Relaxed structures: P4mm BaTiO3(100) on P63mc CdS(10-10)

5 cells of BaTiO3(100) on 3 of CdS(10-10), with [001] along [1-210]; the film is strained by +2.8% and +2.0% in the plane and −1.3% along its normal. The learned potential PET-MAD placed the film on the substrate, for up to three pairs of terminations. DFT then relaxed up to 6 Å on each side of the interface, with the rest of the substrate held and the rest of the film rigid, and the same atoms of each slab alone.

The strained slab of P4mm BaTiO3(100) alone (25 Ba, 75 O and 25 Ti atoms), relaxed in r2SCAN+rVV10:
125
Lattice="4.1492 0 0 0 20.2823 0 0 0 30.72" pbc="T T F"
O 2.535 1.819 6.566
O 0.355 3.764 6.594
O 2.535 5.876 6.566
O 0.355 7.821 6.594
O 2.535 9.932 6.566
O 0.355 11.877 6.594
O 2.535 13.988 6.566
O 0.355 15.934 6.594
O 2.535 18.045 6.566
O 0.355 19.99 6.594
Ti 2.73 3.626 6.688
Ti 2.73 7.682 6.688
Ti 2.73 11.739 6.688
Ti 2.73 15.795 6.688
Ti 2.73 19.852 6.688
Ba 0.576 1.665 8.44
Ba 0.576 5.721 8.44
Ba 0.576 9.778 8.44
Ba 0.576 13.834 8.44
Ba 0.576 17.891 8.44
O 2.549 3.766 8.538
O 2.549 7.822 8.538
O 2.549 11.879 8.538
O 2.549 15.935 8.538
O 2.549 19.992 8.538
O 2.581 1.768 10.498
Ti 2.746 3.614 10.516
O 0.415 3.727 10.5
O 2.581 5.824 10.498
Ti 2.746 7.671 10.516
O 0.415 7.784 10.5
O 2.581 9.881 10.498
Ti 2.746 11.727 10.516
O 0.415 11.84 10.5
O 2.581 13.937 10.498
Ti 2.746 15.784 10.516
O 0.415 15.897 10.5
O 2.581 17.994 10.498
Ti 2.746 19.84 10.516
O 0.415 19.953 10.5
Ba 0.592 1.653 12.45
Ba 0.592 5.71 12.45
Ba 0.592 9.766 12.45
Ba 0.592 13.823 12.45
Ba 0.592 17.879 12.45
O 2.553 3.762 12.452
O 2.553 7.818 12.452
O 2.553 11.874 12.452
O 2.553 15.931 12.452
O 2.553 19.987 12.452
O 2.584 1.77 14.414
Ti 2.74 3.614 14.412
O 0.418 3.746 14.414
O 2.584 5.827 14.414
Ti 2.74 7.67 14.412
O 0.418 7.802 14.414
O 2.584 9.883 14.414
Ti 2.74 11.726 14.412
O 0.418 11.859 14.414
O 2.584 13.94 14.414
Ti 2.74 15.783 14.412
O 0.418 15.915 14.414
O 2.584 17.996 14.414
Ti 2.74 19.84 14.412
O 0.418 19.972 14.414
Ba 0.592 1.653 16.375
O 2.553 3.762 16.377
Ba 0.592 5.71 16.375
O 2.553 7.818 16.377
Ba 0.592 9.766 16.375
O 2.553 11.874 16.377
Ba 0.592 13.823 16.375
O 2.553 15.931 16.377
Ba 0.592 17.879 16.375
O 2.553 19.987 16.377
O 2.584 1.77 18.34
Ti 2.74 3.614 18.337
O 0.418 3.746 18.339
O 2.584 5.827 18.34
Ti 2.74 7.67 18.337
O 0.418 7.802 18.339
O 2.584 9.883 18.34
Ti 2.74 11.726 18.337
O 0.418 11.859 18.339
O 2.584 13.94 18.34
Ti 2.74 15.783 18.337
O 0.418 15.915 18.339
O 2.584 17.996 18.34
Ti 2.74 19.84 18.337
O 0.418 19.972 18.339
Ba 0.594 1.651 20.274
O 2.549 3.764 20.284
Ba 0.594 5.708 20.274
O 2.549 7.821 20.284
Ba 0.594 9.764 20.274
O 2.549 11.877 20.284
Ba 0.594 13.821 20.274
O 2.549 15.934 20.284
Ba 0.594 17.877 20.274
O 2.549 19.99 20.284
O 2.598 1.744 22.275
Ti 2.726 3.637 22.294
O 0.447 3.719 22.285
O 2.598 5.8 22.275
Ti 2.726 7.694 22.294
O 0.447 7.775 22.285
O 2.598 9.857 22.275
O 0.447 11.832 22.285
Ti 2.726 11.75 22.294
O 2.598 13.913 22.275
Ti 2.726 15.806 22.294
O 0.447 15.888 22.285
O 2.598 17.97 22.275
O 0.447 19.944 22.285
Ti 2.726 19.863 22.294
Ba 0.618 1.642 24.096
Ba 0.618 5.699 24.096
Ba 0.618 9.755 24.096
Ba 0.618 13.812 24.096
Ba 0.618 17.868 24.096
O 2.533 3.768 24.161
O 2.533 7.824 24.161
O 2.533 11.881 24.161
O 2.533 15.937 24.161
O 2.533 19.994 24.161

The interface (25 Ba, 36 Cd, 75 O, 36 S and 25 Ti atoms), relaxed in r2SCAN+rVV10:
197
Lattice="4.1492 0 0 0 20.2823 0 0 0 53.76" pbc="T T F"
S 2.075 4.019 7.18
S 2.075 10.78 7.18
S 2.075 17.541 7.18
Cd 2.078 6.305 7.931
Cd 2.078 13.066 7.931
Cd 2.078 19.826 7.931
Cd 0 3.365 8.42
Cd 0 10.125 8.42
Cd 0 16.886 8.42
S 0.002 0.775 8.568
S 0.002 7.536 8.568
S 0.002 14.296 8.568
S 0 4.176 10.885
S 0 10.937 10.885
S 0 17.698 10.885
Cd 0 6.713 10.988
Cd 0 13.474 10.988
Cd 0 20.235 10.988
S 2.075 0.842 12.112
Cd 2.075 3.383 12.112
S 2.075 7.603 12.112
Cd 2.075 10.144 12.112
S 2.075 14.364 12.112
Cd 2.075 16.905 12.112
Cd 2.075 0.003 14.507
S 2.075 4.223 14.507
Cd 2.075 6.763 14.507
S 2.075 10.984 14.507
Cd 2.075 13.524 14.507
S 2.075 17.744 14.507
S 0 0.842 15.705
Cd 0 3.383 15.705
S 0 7.603 15.705
Cd 0 10.144 15.705
S 0 14.364 15.705
Cd 0 16.905 15.705
Cd 0 0.003 18.101
S 0 4.223 18.101
Cd 0 6.763 18.101
S 0 10.984 18.101
Cd 0 13.524 18.101
S 0 17.744 18.101
S 2.075 0.842 19.298
Cd 2.075 3.383 19.298
S 2.075 7.603 19.298
Cd 2.075 10.144 19.298
S 2.075 14.364 19.298
Cd 2.075 16.905 19.298
Cd 2.075 0.003 21.694
S 2.075 4.223 21.694
Cd 2.075 6.763 21.694
S 2.075 10.984 21.694
Cd 2.075 13.524 21.694
S 2.075 17.744 21.694
S 0.002 7.685 22.755
S 0 14.447 22.775
S 0.002 0.779 22.855
Cd 4.149 3.299 22.893
Cd 4.149 10.206 22.862
Cd 4.148 17.034 23.032
Cd 0.03 6.591 24.989
Cd 0.001 13.538 25.091
Cd 0.034 0.099 25.321
S 4.127 4.131 25.304
S 4.136 10.893 25.354
S 4.118 17.723 25.541
Cd 2.056 9.582 25.787
S 2.108 1.041 26.331
S 2.106 7.23 26.283
S 2.075 14.083 26.34
Cd 2.05 3.583 26.649
Cd 2.035 16.572 26.623
O 1.944 4.079 28.774
O 1.953 16.469 28.837
Ba 0.006 6.128 28.94
Ba 4.124 1.879 29.022
Ba 4.132 14.098 28.988
Ba 4.115 18.333 29.041
O 1.913 8.331 29.086
Ba 4.112 10.147 29.078
O 1.916 12.113 29.072
O 1.898 20.255 29.153
O 3.968 4.089 30.786
O 1.968 6.123 30.802
O 1.975 14.33 30.803
O 3.971 16.267 30.813
O 1.977 2.14 30.868
Ti 2.131 4.011 30.854
Ti 2.111 8.061 30.883
O 3.974 8.112 30.912
Ti 2.1 12.074 30.901
O 3.979 12.192 30.925
Ti 2.128 16.2 30.866
Ti 2.1 20.187 30.947
O 3.975 0.013 30.977
O 1.988 10.206 31.019
O 1.976 18.293 30.984
O 1.963 4.117 32.812
O 1.96 16.254 32.834
O 1.913 0.092 32.932
Ba 4.121 2.017 32.88
Ba 4.13 6.083 32.865
O 1.929 8.133 32.901
Ba 4.123 10.119 32.913
O 1.929 12.28 32.91
Ba 4.121 14.174 32.87
Ba 4.127 18.227 32.905
O 3.954 0.045 34.833
O 1.971 2.126 34.833
Ti 2.126 3.969 34.831
O 3.954 4.101 34.833
O 1.971 6.182 34.833
Ti 2.126 8.025 34.831
O 3.954 8.158 34.833
O 1.971 10.239 34.833
Ti 2.126 12.082 34.831
O 3.954 12.214 34.833
O 1.971 14.295 34.833
Ti 2.126 16.138 34.831
O 3.954 16.271 34.833
O 1.971 18.352 34.833
Ti 2.126 20.195 34.831
O 1.939 0.06 36.796
Ba 4.128 2.009 36.794
O 1.939 4.117 36.796
Ba 4.128 6.065 36.794
O 1.939 8.174 36.796
Ba 4.128 10.122 36.794
O 1.939 12.23 36.796
Ba 4.128 14.178 36.794
O 1.939 16.286 36.796
Ba 4.128 18.235 36.794
O 3.954 0.045 38.758
O 1.971 2.126 38.759
Ti 2.126 3.969 38.756
O 3.954 4.101 38.758
O 1.971 6.182 38.759
Ti 2.126 8.025 38.756
O 3.954 8.158 38.758
O 1.971 10.239 38.759
Ti 2.126 12.082 38.756
O 3.954 12.214 38.758
O 1.971 14.295 38.759
Ti 2.126 16.138 38.756
O 3.954 16.271 38.758
O 1.971 18.352 38.759
Ti 2.126 20.195 38.756
O 1.939 0.06 40.722
Ba 4.128 2.009 40.72
O 1.939 4.117 40.722
Ba 4.128 6.065 40.72
O 1.939 8.174 40.722
Ba 4.128 10.122 40.72
O 1.939 12.23 40.722
Ba 4.128 14.178 40.72
O 1.939 16.286 40.722
Ba 4.128 18.235 40.72
O 3.947 0.029 42.673
O 1.967 2.128 42.674
Ti 2.133 3.966 42.657
O 3.947 4.086 42.673
O 1.967 6.185 42.674
Ti 2.133 8.023 42.657
O 3.947 8.142 42.673
O 1.967 10.241 42.674
Ti 2.133 12.079 42.657
O 3.947 12.199 42.673
O 1.967 14.298 42.674
Ti 2.133 16.136 42.657
O 3.947 16.255 42.673
O 1.967 18.354 42.674
Ti 2.133 20.192 42.657
O 1.936 0.063 44.631
O 1.936 4.12 44.631
O 1.936 8.176 44.631
O 1.936 12.232 44.631
O 1.936 16.289 44.631
Ba 4.118 2.013 44.731
Ba 4.118 6.069 44.731
Ba 4.118 10.126 44.731
Ba 4.118 14.182 44.731
Ba 4.118 18.239 44.731
Ti 2.119 3.978 46.485
Ti 2.119 8.034 46.485
Ti 2.119 12.091 46.485
Ti 2.119 16.147 46.485
Ti 2.119 20.204 46.485
O 3.892 0.06 46.584
O 1.925 2.176 46.614
O 3.892 4.117 46.584
O 1.925 6.232 46.614
O 3.892 8.173 46.584
O 1.925 10.289 46.614
O 3.892 12.229 46.584
O 1.925 14.345 46.614
O 3.892 16.286 46.584
O 1.925 18.402 46.614

The strained slab of P4mm BaTiO3(100) alone (25 Ba, 75 O and 25 Ti atoms), relaxed in r2SCAN+rVV10:
125
Lattice="4.1492 0 0 0 20.2823 0 0 0 30.72" pbc="T T F"
O 1.925 0.047 6.552
Ba 4.147 1.99 6.621
O 1.925 4.104 6.552
Ba 4.147 6.046 6.621
O 1.925 8.16 6.552
Ba 4.146 10.103 6.621
O 1.925 12.217 6.552
Ba 4.146 14.159 6.621
O 1.925 16.273 6.552
Ba 4.146 18.216 6.621
O 3.979 0.004 8.435
O 1.98 2.082 8.444
Ti 2.113 3.983 8.422
O 3.979 4.06 8.435
O 1.98 6.138 8.444
Ti 2.113 8.04 8.422
O 3.979 8.117 8.435
O 1.98 10.195 8.444
Ti 2.113 12.096 8.422
O 3.979 12.174 8.435
O 1.98 14.251 8.444
Ti 2.113 16.153 8.422
O 3.979 16.23 8.435
O 1.98 18.308 8.444
Ti 2.113 20.209 8.422
O 1.936 0.045 10.43
O 1.937 4.102 10.43
O 1.936 8.158 10.43
O 1.937 12.215 10.43
O 1.937 16.271 10.43
Ba 4.124 1.997 10.45
Ba 4.124 6.053 10.45
Ba 4.124 10.11 10.451
Ba 4.124 14.166 10.45
Ba 4.124 18.222 10.451
O 3.952 0.03 12.382
O 1.969 2.111 12.382
Ti 2.124 3.954 12.38
O 3.952 4.087 12.382
O 1.969 6.168 12.382
Ti 2.124 8.011 12.38
O 3.952 8.143 12.382
O 1.969 10.224 12.382
Ti 2.124 12.067 12.38
O 3.952 12.2 12.382
O 1.969 14.281 12.382
Ti 2.124 16.124 12.38
O 3.952 16.256 12.382
O 1.969 18.337 12.382
Ti 2.124 20.18 12.38
O 1.937 0.046 14.345
Ba 4.126 1.994 14.343
O 1.937 4.102 14.345
Ba 4.126 6.051 14.343
O 1.937 8.159 14.345
Ba 4.126 10.107 14.343
O 1.937 12.215 14.345
Ba 4.126 14.164 14.343
O 1.937 16.272 14.345
Ba 4.126 18.22 14.343
O 3.952 0.03 16.307
O 1.969 2.111 16.308
Ti 2.124 3.954 16.305
O 3.952 4.087 16.307
O 1.969 6.168 16.308
Ti 2.124 8.011 16.305
O 3.952 8.143 16.307
O 1.969 10.224 16.308
Ti 2.124 12.067 16.305
O 3.952 12.2 16.307
O 1.969 14.281 16.308
Ti 2.124 16.124 16.305
O 3.952 16.256 16.307
O 1.969 18.337 16.308
Ti 2.124 20.18 16.305
O 1.937 0.046 18.271
Ba 4.126 1.994 18.269
O 1.937 4.102 18.271
Ba 4.126 6.051 18.269
O 1.937 8.159 18.271
Ba 4.126 10.107 18.269
O 1.937 12.215 18.271
Ba 4.126 14.164 18.269
O 1.937 16.272 18.271
Ba 4.126 18.22 18.269
O 3.945 0.015 20.222
O 1.965 2.114 20.223
Ti 2.131 3.952 20.206
O 3.945 4.071 20.222
O 1.965 6.17 20.223
Ti 2.131 8.008 20.206
O 3.945 8.128 20.222
O 1.965 10.227 20.223
Ti 2.131 12.065 20.206
O 3.945 12.184 20.222
O 1.965 14.283 20.223
Ti 2.131 16.121 20.206
O 3.945 16.241 20.222
O 1.965 18.34 20.223
Ti 2.131 20.178 20.206
O 1.934 0.048 22.18
O 1.934 4.105 22.18
O 1.934 8.161 22.18
O 1.934 12.218 22.18
O 1.934 16.274 22.18
Ba 4.116 1.998 22.28
Ba 4.116 6.055 22.28
Ba 4.116 10.111 22.28
Ba 4.116 14.168 22.28
Ba 4.116 18.224 22.28
Ti 2.117 3.963 24.034
Ti 2.117 8.02 24.034
Ti 2.117 12.076 24.034
Ti 2.117 16.133 24.034
Ti 2.117 20.189 24.034
O 3.889 0.045 24.133
O 3.889 4.102 24.133
O 3.889 8.158 24.133
O 3.889 12.215 24.133
O 3.889 16.271 24.133
O 1.923 2.161 24.163
O 1.923 6.218 24.163
O 1.923 10.274 24.163
O 1.923 14.331 24.163
O 1.923 18.387 24.163
